Relaxed surfaces of CuRb3Zn2Mo4O16 (I-42d)

Miller indices refer to the conventional cell with roughly a = 12.0 Å, c = 11.8 Å. A slab's termination, or an adsorbate's site, needn't be the most stable one. Unless it was free, the lattice is the bulk crystal's, which may come from another functional.

A (312) slab (6 Cu, 24 Mo, 96 O, 18 Rb and 12 Zn atoms), relaxed in r2SCAN with the first 111 atoms held:
156
Lattice="10.3011 0 0 3.353 25.69 0 0 0 28.9753" pbc="T T F"
O 10.912 9.518 11.13
O 11.142 15.626 11.118
O 6.644 21.115 11.15
O 0.521 1.055 11.2
Zn 8.558 20.914 11.245
Rb 3.4 11.329 11.259
O 3.934 20.006 11.345
O 2.348 3.342 11.413
O 4.236 23.694 11.535
O 9.405 22.576 11.726
O 4.048 8.422 11.797
Zn 5.187 0.733 12.038
O 9.842 7.062 11.992
Mo 1.867 1.806 12.136
O 6.425 10.383 12.147
Rb 3.458 16.797 12.088
O 3.276 0.689 12.277
O 5.785 2.527 12.405
O 4.704 5.179 12.38
O 6.38 18.002 12.355
Mo 10.431 8.587 12.549
O 8.381 15.992 12.646
O 9.024 19.607 12.581
O 9.201 3.848 12.675
Rb 8.55 12.651 12.782
Zn 10.295 15.87 12.832
O 3.192 13.646 13.123
Rb 8.625 0.964 13.23
Rb 6.888 7.386 13.23
Cu 5.151 13.809 13.23
Cu 3.414 20.231 13.23
O 6.519 23.428 13.221
Mo 9.943 23.441 13.214
O 11.67 23.449 13.246
Mo 4.792 23.458 13.233
O 9.386 25.156 13.218
Mo 5.3 3.936 13.42
O 9.085 9.409 13.423
Mo 6.977 16.798 13.44
O 11.756 20.314 13.406
Rb 1.781 5.274 13.61
O 1.539 8.291 13.635
Zn 3.45 8.534 13.625
O 11.575 11.64 13.594
O 10.878 17.523 13.631
O 1.278 2.144 13.724
O 5.671 15.644 13.717
Mo 10.379 19.254 13.716
O 10.761 14.364 13.939
O 4.241 21.903 13.859
Mo 1.815 13.19 14.129
O 6.704 4.609 14.33
O 4.024 18.703 14.309
O 4.254 24.81 14.298
Zn 8.619 4.408 14.424
O 3.935 10.239 14.38
Rb 6.813 20.513 14.439
O 3.995 3.5 14.524
O 5.761 12.526 14.592
O 4.296 7.189 14.714
O 9.392 22.604 14.666
O 9.465 6.071 14.906
O 7.462 17.606 14.977
Zn 8.6 9.917 15.218
O 2.954 16.246 15.172
Rb 3.518 0.291 15.268
Mo 5.28 10.99 15.316
O 9.838 19.567 15.326
O 6.441 1.497 15.534
O 6.689 9.874 15.457
O 9.199 11.712 15.585
O 8.117 14.363 15.559
Mo 3.543 17.771 15.729
O 9.085 3.101 15.761
O 11.794 25.176 15.826
O 2.314 13.032 15.855
Rb 11.964 21.835 15.961
Zn 3.408 25.054 16.011
O 6.605 22.83 16.303
Cu 3.474 3.726 16.409
O 1.429 6.943 16.426
O 6.58 6.922 16.401
Mo 10.003 6.936 16.393
Mo 4.853 6.953 16.413
O 9.447 8.651 16.397
Rb 1.737 10.148 16.409
Rb 10.301 16.571 16.409
Cu 8.564 22.993 16.409
Mo 7.037 0.292 16.62
O 1.515 3.808 16.586
Mo 8.714 13.12 16.6
O 12.499 18.593 16.603
O 0.637 1.018 16.811
Rb 5.195 14.459 16.79
O 4.952 17.475 16.814
Zn 6.863 17.718 16.805
O 4.688 20.824 16.774
Mo 10.44 2.748 16.896
O 4.691 11.328 16.904
O 9.085 24.828 16.897
O 4.302 5.397 17.038
O 3.873 23.548 17.118
Mo 5.229 22.375 17.309
O 4.315 8.304 17.478
O 10.118 13.793 17.509
Rb 6.874 4.007 17.619
Zn 12.032 13.593 17.604
O 7.348 19.424 17.559
O 7.408 12.684 17.704
O 9.452 6.099 17.846
O 9.175 21.71 17.772
O 7.09 0.113 7.858
O 11.587 14.833 8.377
O 9.572 23.349 8.847
Rb 10.209 7.747 9.125
O 2.713 8.745 9.236
O 4.636 21.648 9.155
O 5.681 19.017 9.256
Mo 10.206 24.908 9.28
O 4.803 6.81 9.377
O 5.543 10.277 9.514
O 10.064 4.13 9.865
O 8.329 10.878 10.027
Mo 11.922 14.414 9.991
Rb 6.807 23.762 10
Zn 6.468 6.475 10.083
Cu 9.945 11.669 10.117
Mo 5.246 20.379 10.186
O 11.806 24.598 10.171
O 5.586 -0.002 10.309
Mo 3.471 7.618 10.279
O 3.336 14.497 10.286
Rb 12.245 21.831 10.334
Cu 1.41 4.781 10.411
O 7.319 8.139 10.436
O 11.384 12.71 10.388
Mo 6.889 9.931 10.523
O 8.149 2.196 10.617
O 7.389 4.988 10.605
O 2.221 6.421 10.667
Zn 13.44 25.088 10.792
Mo 8.696 3.787 10.937
O 7.466 1.125 18.08
Mo 8.784 20.149 18.449
O 9.961 3.135 18.496
O 2.736 14.848 18.515
Zn 11.988 18.582 18.45
O 10.206 18.985 18.465
Rb 1.786 5.486 18.826
O 5.679 22.191 18.981
O 5.233 16.047 19.388
O 2.906 17.741 19.527
Mo 3.536 16.012 19.701
Rb 5.39 19.62 19.752
O 8.241 20.35 20.054
O 3.302 15.5 21.297

A (312) slab (6 Cu, 24 Mo, 96 O, 18 Rb and 12 Zn atoms), relaxed in r2SCAN with the first 111 atoms held:
156
Lattice="10.3011 0 0 3.353 25.69 0 0 0 28.9753" pbc="T T F"
O 10.912 9.518 9.789
O 11.142 15.626 9.778
O 6.644 21.115 9.81
O 0.521 1.055 9.86
Rb 3.4 11.329 9.919
Zn 8.558 20.914 9.905
O 3.934 20.006 10.005
O 2.348 3.342 10.073
O 4.236 23.694 10.195
O 9.405 22.576 10.386
O 4.048 8.422 10.457
Zn 5.187 0.733 10.698
O 9.842 7.062 10.652
Rb 3.458 16.797 10.748
Mo 1.867 1.806 10.796
O 6.425 10.383 10.807
O 3.276 0.689 10.937
O 4.704 5.179 11.04
O 6.38 18.002 11.015
O 5.785 2.527 11.065
Mo 10.431 8.587 11.209
O 9.024 19.607 11.241
O 9.201 3.848 11.335
O 8.381 15.992 11.306
Rb 8.55 12.651 11.441
Zn 10.295 15.87 11.491
O 3.192 13.646 11.783
Rb 8.625 0.964 11.89
Rb 6.888 7.386 11.89
Cu 5.151 13.809 11.89
Cu 3.414 20.231 11.89
O 6.519 23.428 11.881
Mo 9.943 23.441 11.873
O 11.67 23.449 11.906
Mo 4.792 23.458 11.893
O 9.386 25.156 11.878
Mo 5.3 3.936 12.08
O 9.085 9.409 12.083
Mo 6.977 16.798 12.1
O 11.756 20.314 12.066
Rb 1.781 5.274 12.27
O 1.539 8.291 12.295
Zn 3.45 8.534 12.285
O 11.575 11.64 12.254
O 10.878 17.523 12.291
O 1.278 2.144 12.384
O 5.671 15.644 12.377
Mo 10.379 19.254 12.376
O 4.241 21.903 12.519
O 10.761 14.364 12.599
Mo 1.815 13.19 12.789
O 6.704 4.609 12.989
O 3.935 10.239 13.04
O 4.024 18.703 12.969
O 4.254 24.81 12.958
Zn 8.619 4.408 13.084
Rb 6.813 20.513 13.099
O 3.995 3.5 13.184
O 5.761 12.526 13.252
O 9.392 22.604 13.326
O 4.296 7.189 13.374
O 9.465 6.071 13.566
O 7.462 17.606 13.637
O 2.954 16.246 13.831
Rb 3.518 0.291 13.928
Zn 8.6 9.917 13.878
Mo 5.28 10.99 13.976
O 9.838 19.567 13.986
O 6.689 9.874 14.117
O 6.441 1.497 14.194
O 9.199 11.712 14.245
O 8.117 14.363 14.219
O 9.085 3.101 14.421
Mo 3.543 17.771 14.389
O 2.314 13.032 14.515
O 11.794 25.176 14.486
Rb 11.964 21.835 14.621
Zn 3.408 25.054 14.671
O 6.605 22.83 14.963
Cu 3.474 3.726 15.069
O 1.429 6.943 15.085
O 6.58 6.922 15.061
Mo 10.003 6.936 15.053
Mo 4.853 6.953 15.073
O 9.447 8.651 15.057
Rb 1.737 10.148 15.069
Rb 10.301 16.571 15.069
Cu 8.564 22.993 15.069
O 1.515 3.808 15.246
Mo 7.037 0.292 15.279
Mo 8.714 13.12 15.26
O 12.499 18.593 15.263
Rb 5.195 14.459 15.45
O 4.688 20.824 15.434
O 0.637 1.018 15.471
O 4.952 17.475 15.474
Zn 6.863 17.718 15.465
Mo 10.44 2.748 15.556
O 4.691 11.328 15.564
O 9.085 24.828 15.557
O 4.302 5.397 15.698
O 3.873 23.548 15.778
Mo 5.229 22.375 15.969
O 4.315 8.304 16.137
O 10.118 13.793 16.169
O 7.348 19.424 16.219
Rb 6.874 4.007 16.279
Zn 12.032 13.593 16.264
O 7.408 12.684 16.364
O 9.175 21.71 16.432
O 9.452 6.099 16.506
O 7.102 0.115 6.527
O 11.51 14.704 7.062
O 9.572 23.351 7.508
Rb 10.145 7.761 7.785
O 4.641 21.653 7.814
O 2.699 8.776 7.902
O 5.68 19.02 7.914
Mo 10.207 24.909 7.945
O 4.722 6.77 8.032
O 5.516 10.244 8.178
O 10.033 4.19 8.518
O 8.334 10.717 8.629
Rb 6.798 23.76 8.648
Mo 11.87 14.351 8.687
Zn 6.356 6.399 8.786
Cu 9.923 11.554 8.833
Mo 5.245 20.382 8.845
O 11.799 24.592 8.85
Mo 3.429 7.632 8.943
O 3.292 14.393 8.941
Rb 12.248 21.832 9.028
O 8.934 25.687 8.969
Cu 1.404 4.777 9.106
O 7.219 8.065 9.136
Mo 6.853 9.87 9.189
O 11.282 12.689 9.178
O 8.176 2.189 9.269
O 7.338 4.951 9.306
O 2.149 6.467 9.335
Zn 13.437 25.091 9.453
Mo 8.687 3.792 9.6
O 7.466 1.124 16.74
Zn 11.986 18.582 17.11
O 10.205 18.986 17.125
Mo 8.783 20.15 17.11
O 9.961 3.135 17.156
O 2.738 14.848 17.174
Rb 1.788 5.488 17.486
O 5.679 22.19 17.64
O 5.233 16.048 18.05
O 2.906 17.742 18.186
Mo 3.536 16.013 18.361
Rb 5.39 19.616 18.408
O 8.241 20.351 18.714
O 3.298 15.5 19.956
